Relaxed structures from a DFT study of H2 adsorbed on Ru(0001), with a full layer of H in fcc hollows

They can include metastable forms and reference structures, such as a clean host or a free molecule. Learned potentials proposed many of the starting structures, and made any amorphous part.

A slab (H18Ru64), relaxed in r2SCAN+rVV10 with the first 32 atoms held:
82
Lattice="10.788 0 0 -5.394 9.3427 0 0 0 24" pbc="T T F"
Ru 0 1.557 5
Ru 2.697 1.557 5
Ru 5.394 1.557 5
Ru 8.091 1.557 5
Ru -1.349 3.893 5
Ru 1.349 3.893 5
Ru 4.045 3.893 5
Ru 6.743 3.893 5
Ru -2.697 6.229 5
Ru 0 6.229 5
Ru 2.697 6.229 5
Ru 5.394 6.229 5
Ru -4.045 8.564 5
Ru -1.349 8.564 5
Ru 1.349 8.564 5
Ru 4.045 8.564 5
Ru 1.349 0.779 7.126
Ru 4.045 0.779 7.126
Ru 6.743 0.779 7.126
Ru 9.44 0.779 7.126
Ru 0 3.114 7.126
Ru 2.697 3.114 7.126
Ru 5.394 3.114 7.126
Ru 8.091 3.114 7.126
Ru -1.349 5.45 7.126
Ru 1.349 5.45 7.126
Ru 4.045 5.45 7.126
Ru 6.743 5.45 7.126
Ru -2.697 7.786 7.126
Ru 0 7.786 7.126
Ru 2.697 7.786 7.126
Ru 5.394 7.786 7.126
Ru 0.005 1.554 9.233
Ru 2.702 1.554 9.233
Ru 5.399 1.554 9.232
Ru 8.096 1.554 9.232
Ru -1.343 3.89 9.232
Ru 1.353 3.89 9.232
Ru 4.051 3.89 9.232
Ru 6.747 3.89 9.232
Ru -2.692 6.226 9.232
Ru 0.005 6.226 9.232
Ru 2.702 6.226 9.232
Ru 5.399 6.226 9.232
Ru -4.04 8.562 9.232
Ru -1.343 8.562 9.232
Ru 1.354 8.562 9.232
Ru 4.051 8.562 9.232
Ru 1.356 0.774 11.337
Ru 4.053 0.774 11.337
Ru 6.75 0.774 11.337
Ru 9.447 0.774 11.337
Ru 0.008 3.11 11.337
Ru 2.705 3.11 11.337
Ru 5.402 3.11 11.337
Ru 8.099 3.11 11.337
Ru -1.34 5.445 11.336
Ru 1.356 5.446 11.337
Ru 4.053 5.446 11.337
Ru 6.75 5.446 11.336
Ru -2.689 7.782 11.337
Ru 0.008 7.782 11.337
Ru 2.705 7.781 11.337
Ru 5.402 7.781 11.337
H -1.338 2.33 12.373
H 1.359 2.33 12.373
H 4.056 2.33 12.373
H 6.753 2.33 12.373
H -2.687 4.665 12.371
H 0.01 4.666 12.373
H 2.707 4.666 12.373
H 5.405 4.666 12.373
H -4.036 7.002 12.371
H -1.337 7.002 12.371
H 1.359 7.001 12.373
H 4.056 7.001 12.373
H -5.384 9.337 12.373
H -2.687 9.336 12.374
H 0.01 9.337 12.373
H 2.707 9.337 12.373
H -2.624 6.192 14.74
H -2.68 6.233 15.479

A slab (H18Ru64), relaxed in r2SCAN+rVV10 with the first 32 atoms held:
82
Lattice="10.788 0 0 -5.394 9.3427 0 0 0 24" pbc="T T F"
Ru 0 1.557 5
Ru 2.697 1.557 5
Ru 5.394 1.557 5
Ru 8.091 1.557 5
Ru -1.349 3.893 5
Ru 1.349 3.893 5
Ru 4.045 3.893 5
Ru 6.743 3.893 5
Ru -2.697 6.229 5
Ru 0 6.229 5
Ru 2.697 6.229 5
Ru 5.394 6.229 5
Ru -4.045 8.564 5
Ru -1.349 8.564 5
Ru 1.349 8.564 5
Ru 4.045 8.564 5
Ru 1.349 0.779 7.126
Ru 4.045 0.779 7.126
Ru 6.743 0.779 7.126
Ru 9.44 0.779 7.126
Ru 0 3.114 7.126
Ru 2.697 3.114 7.126
Ru 5.394 3.114 7.126
Ru 8.091 3.114 7.126
Ru -1.349 5.45 7.126
Ru 1.349 5.45 7.126
Ru 4.045 5.45 7.126
Ru 6.743 5.45 7.126
Ru -2.697 7.786 7.126
Ru 0 7.786 7.126
Ru 2.697 7.786 7.126
Ru 5.394 7.786 7.126
Ru 0.005 1.554 9.232
Ru 2.702 1.554 9.232
Ru 5.399 1.554 9.232
Ru 8.096 1.554 9.232
Ru -1.343 3.89 9.232
Ru 1.354 3.89 9.232
Ru 4.051 3.89 9.232
Ru 6.748 3.89 9.232
Ru -2.692 6.226 9.232
Ru 0.005 6.226 9.232
Ru 2.702 6.226 9.232
Ru 5.399 6.226 9.232
Ru -4.04 8.562 9.232
Ru -1.343 8.562 9.232
Ru 1.354 8.562 9.232
Ru 4.051 8.562 9.232
Ru 1.356 0.774 11.337
Ru 4.053 0.774 11.337
Ru 6.75 0.775 11.337
Ru 9.447 0.774 11.337
Ru 0.008 3.11 11.337
Ru 2.704 3.11 11.337
Ru 5.402 3.11 11.336
Ru 8.098 3.11 11.337
Ru -1.341 5.446 11.337
Ru 1.356 5.446 11.337
Ru 4.053 5.446 11.337
Ru 6.751 5.446 11.337
Ru -2.689 7.781 11.337
Ru 0.008 7.782 11.337
Ru 2.705 7.781 11.337
Ru 5.402 7.782 11.337
H -1.339 2.33 12.373
H 1.359 2.33 12.373
H 4.054 2.329 12.37
H 6.754 2.33 12.372
H -2.687 4.665 12.373
H 0.01 4.666 12.373
H 2.708 4.665 12.374
H 5.405 4.667 12.37
H -4.035 7.001 12.373
H -1.338 7.001 12.373
H 1.359 7.001 12.372
H 4.056 7.001 12.373
H -5.384 9.337 12.373
H -2.687 9.337 12.373
H 0.01 9.337 12.373
H 2.707 9.337 12.373
H 5.096 3.227 14.747
H 5.361 3.156 15.438

A slab (H18Ru64), relaxed in r2SCAN+rVV10 with the first 32 atoms held:
82
Lattice="10.788 0 0 -5.394 9.3427 0 0 0 24" pbc="T T F"
Ru 0 1.557 5
Ru 2.697 1.557 5
Ru 5.394 1.557 5
Ru 8.091 1.557 5
Ru -1.349 3.893 5
Ru 1.349 3.893 5
Ru 4.045 3.893 5
Ru 6.743 3.893 5
Ru -2.697 6.229 5
Ru 0 6.229 5
Ru 2.697 6.229 5
Ru 5.394 6.229 5
Ru -4.045 8.564 5
Ru -1.349 8.564 5
Ru 1.349 8.564 5
Ru 4.045 8.564 5
Ru 1.349 0.779 7.126
Ru 4.045 0.779 7.126
Ru 6.743 0.779 7.126
Ru 9.44 0.779 7.126
Ru 0 3.114 7.126
Ru 2.697 3.114 7.126
Ru 5.394 3.114 7.126
Ru 8.091 3.114 7.126
Ru -1.349 5.45 7.126
Ru 1.349 5.45 7.126
Ru 4.045 5.45 7.126
Ru 6.743 5.45 7.126
Ru -2.697 7.786 7.126
Ru 0 7.786 7.126
Ru 2.697 7.786 7.126
Ru 5.394 7.786 7.126
Ru 0.005 1.554 9.232
Ru 2.702 1.554 9.232
Ru 5.399 1.554 9.232
Ru 8.096 1.554 9.232
Ru -1.344 3.89 9.232
Ru 1.354 3.89 9.232
Ru 4.051 3.89 9.232
Ru 6.748 3.89 9.233
Ru -2.692 6.226 9.232
Ru 0.005 6.226 9.232
Ru 2.702 6.226 9.232
Ru 5.399 6.226 9.232
Ru -4.04 8.562 9.232
Ru -1.343 8.562 9.232
Ru 1.354 8.562 9.232
Ru 4.051 8.562 9.233
Ru 1.356 0.774 11.336
Ru 4.053 0.775 11.337
Ru 6.75 0.774 11.337
Ru 9.447 0.774 11.337
Ru 0.007 3.11 11.337
Ru 2.705 3.11 11.337
Ru 5.401 3.11 11.337
Ru 8.099 3.11 11.337
Ru -1.341 5.446 11.337
Ru 1.356 5.446 11.337
Ru 4.053 5.446 11.337
Ru 6.75 5.446 11.337
Ru -2.689 7.781 11.337
Ru 0.008 7.781 11.337
Ru 2.705 7.781 11.337
Ru 5.402 7.782 11.337
H -1.338 2.33 12.373
H 1.358 2.333 12.369
H 4.055 2.329 12.374
H 6.753 2.33 12.373
H -2.687 4.666 12.373
H 0.01 4.666 12.373
H 2.707 4.665 12.373
H 5.404 4.666 12.373
H -4.035 7.002 12.373
H -1.338 7.001 12.373
H 1.359 7.001 12.373
H 4.056 7.001 12.373
H -5.384 9.337 12.373
H -2.685 9.335 12.37
H 0.01 9.337 12.373
H 2.707 9.337 12.373
H 1.818 1.061 14.739
H 1.588 1.062 15.446

A slab (H18Ru64), relaxed in rev-vdW-DF2 with the first 32 atoms held:
82
Lattice="10.8452 0 0 -5.4226 9.3922 0 0 0 24.1272" pbc="T T F"
Ru 0 1.565 5.027
Ru 2.711 1.565 5.027
Ru 5.423 1.565 5.027
Ru 8.134 1.565 5.027
Ru -1.356 3.914 5.027
Ru 1.356 3.914 5.027
Ru 4.066 3.914 5.027
Ru 6.779 3.914 5.027
Ru -2.711 6.262 5.027
Ru 0 6.262 5.027
Ru 2.711 6.262 5.027
Ru 5.423 6.262 5.027
Ru -4.066 8.609 5.027
Ru -1.356 8.609 5.027
Ru 1.356 8.609 5.027
Ru 4.066 8.609 5.027
Ru 1.356 0.783 7.164
Ru 4.066 0.783 7.164
Ru 6.779 0.783 7.164
Ru 9.49 0.783 7.164
Ru 0 3.131 7.164
Ru 2.711 3.131 7.164
Ru 5.423 3.131 7.164
Ru 8.134 3.131 7.164
Ru -1.356 5.479 7.164
Ru 1.356 5.479 7.164
Ru 4.066 5.479 7.164
Ru 6.779 5.479 7.164
Ru -2.711 7.827 7.164
Ru 0 7.827 7.164
Ru 2.711 7.827 7.164
Ru 5.423 7.827 7.164
Ru 0.005 1.563 9.281
Ru 2.716 1.563 9.281
Ru 5.428 1.563 9.28
Ru 8.139 1.563 9.281
Ru -1.351 3.911 9.281
Ru 1.361 3.911 9.281
Ru 4.072 3.911 9.281
Ru 6.783 3.911 9.281
Ru -2.706 6.259 9.281
Ru 0.005 6.259 9.28
Ru 2.716 6.259 9.281
Ru 5.428 6.259 9.281
Ru -4.062 8.607 9.281
Ru -1.351 8.607 9.28
Ru 1.361 8.607 9.281
Ru 4.072 8.607 9.281
Ru 1.363 0.779 11.396
Ru 4.074 0.779 11.394
Ru 6.785 0.779 11.395
Ru 9.496 0.779 11.396
Ru 0.007 3.127 11.396
Ru 2.718 3.127 11.396
Ru 5.43 3.127 11.395
Ru 8.141 3.127 11.396
Ru -1.349 5.475 11.396
Ru 1.362 5.475 11.396
Ru 4.074 5.475 11.396
Ru 6.785 5.475 11.395
Ru -2.704 7.823 11.395
Ru 0.007 7.823 11.395
Ru 2.718 7.823 11.396
Ru 5.43 7.823 11.396
H -1.346 2.343 12.44
H 1.365 2.343 12.441
H 4.076 2.343 12.439
H 6.787 2.342 12.441
H -2.702 4.691 12.44
H 0.009 4.691 12.44
H 2.721 4.691 12.44
H 5.432 4.691 12.44
H -4.057 7.039 12.44
H -1.346 7.04 12.441
H 1.365 7.039 12.44
H 4.076 7.039 12.44
H -5.413 9.387 12.44
H -2.702 9.387 12.439
H 0.01 9.387 12.438
H 2.72 9.387 12.44
H 4.212 0.629 14.909
H 4.258 0.532 15.653

A slab (H18Ru64), relaxed in vdW-DF2 with the first 32 atoms held:
82
Lattice="11.1785 0 0 -5.5893 9.6809 0 0 0 24.8688" pbc="T T F"
Ru 0 1.613 5.181
Ru 2.795 1.613 5.181
Ru 5.589 1.613 5.181
Ru 8.384 1.613 5.181
Ru -1.398 4.034 5.181
Ru 1.398 4.034 5.181
Ru 4.191 4.034 5.181
Ru 6.987 4.034 5.181
Ru -2.795 6.455 5.181
Ru 0 6.455 5.181
Ru 2.795 6.455 5.181
Ru 5.589 6.455 5.181
Ru -4.191 8.874 5.181
Ru -1.398 8.874 5.181
Ru 1.398 8.874 5.181
Ru 4.191 8.874 5.181
Ru 1.398 0.807 7.384
Ru 4.191 0.807 7.384
Ru 6.987 0.807 7.384
Ru 9.782 0.807 7.384
Ru 0 3.227 7.384
Ru 2.795 3.227 7.384
Ru 5.589 3.227 7.384
Ru 8.384 3.227 7.384
Ru -1.398 5.647 7.384
Ru 1.398 5.647 7.384
Ru 4.191 5.647 7.384
Ru 6.987 5.647 7.384
Ru -2.795 8.068 7.384
Ru 0 8.068 7.384
Ru 2.795 8.068 7.384
Ru 5.589 8.068 7.384
Ru 0.006 1.611 9.566
Ru 2.8 1.611 9.566
Ru 5.595 1.611 9.566
Ru 8.39 1.611 9.566
Ru -1.392 4.031 9.566
Ru 1.403 4.031 9.566
Ru 4.197 4.031 9.566
Ru 6.992 4.031 9.566
Ru -2.789 6.451 9.566
Ru 0.006 6.451 9.566
Ru 2.8 6.451 9.566
Ru 5.595 6.451 9.566
Ru -4.186 8.871 9.566
Ru -1.392 8.871 9.566
Ru 1.403 8.871 9.566
Ru 4.197 8.871 9.566
Ru 1.404 0.803 11.747
Ru 4.198 0.803 11.745
Ru 6.993 0.803 11.746
Ru 9.788 0.803 11.746
Ru 0.007 3.224 11.747
Ru 2.801 3.224 11.746
Ru 5.596 3.224 11.746
Ru 8.39 3.223 11.747
Ru -1.391 5.644 11.746
Ru 1.404 5.644 11.746
Ru 4.199 5.644 11.746
Ru 6.993 5.644 11.746
Ru -2.788 8.064 11.746
Ru 0.006 8.064 11.746
Ru 2.801 8.064 11.747
Ru 5.596 8.064 11.746
H -1.391 2.417 12.768
H 1.404 2.417 12.769
H 4.198 2.417 12.767
H 6.992 2.416 12.769
H -2.788 4.837 12.768
H 0.006 4.837 12.768
H 2.801 4.837 12.768
H 5.595 4.837 12.768
H -4.185 7.257 12.768
H -1.391 7.258 12.769
H 1.403 7.257 12.768
H 4.198 7.257 12.768
H -5.583 9.677 12.768
H -2.788 9.678 12.768
H 0.007 9.677 12.767
H 2.801 9.678 12.768
H 4.398 0.978 15.248
H 4.409 0.977 15.985
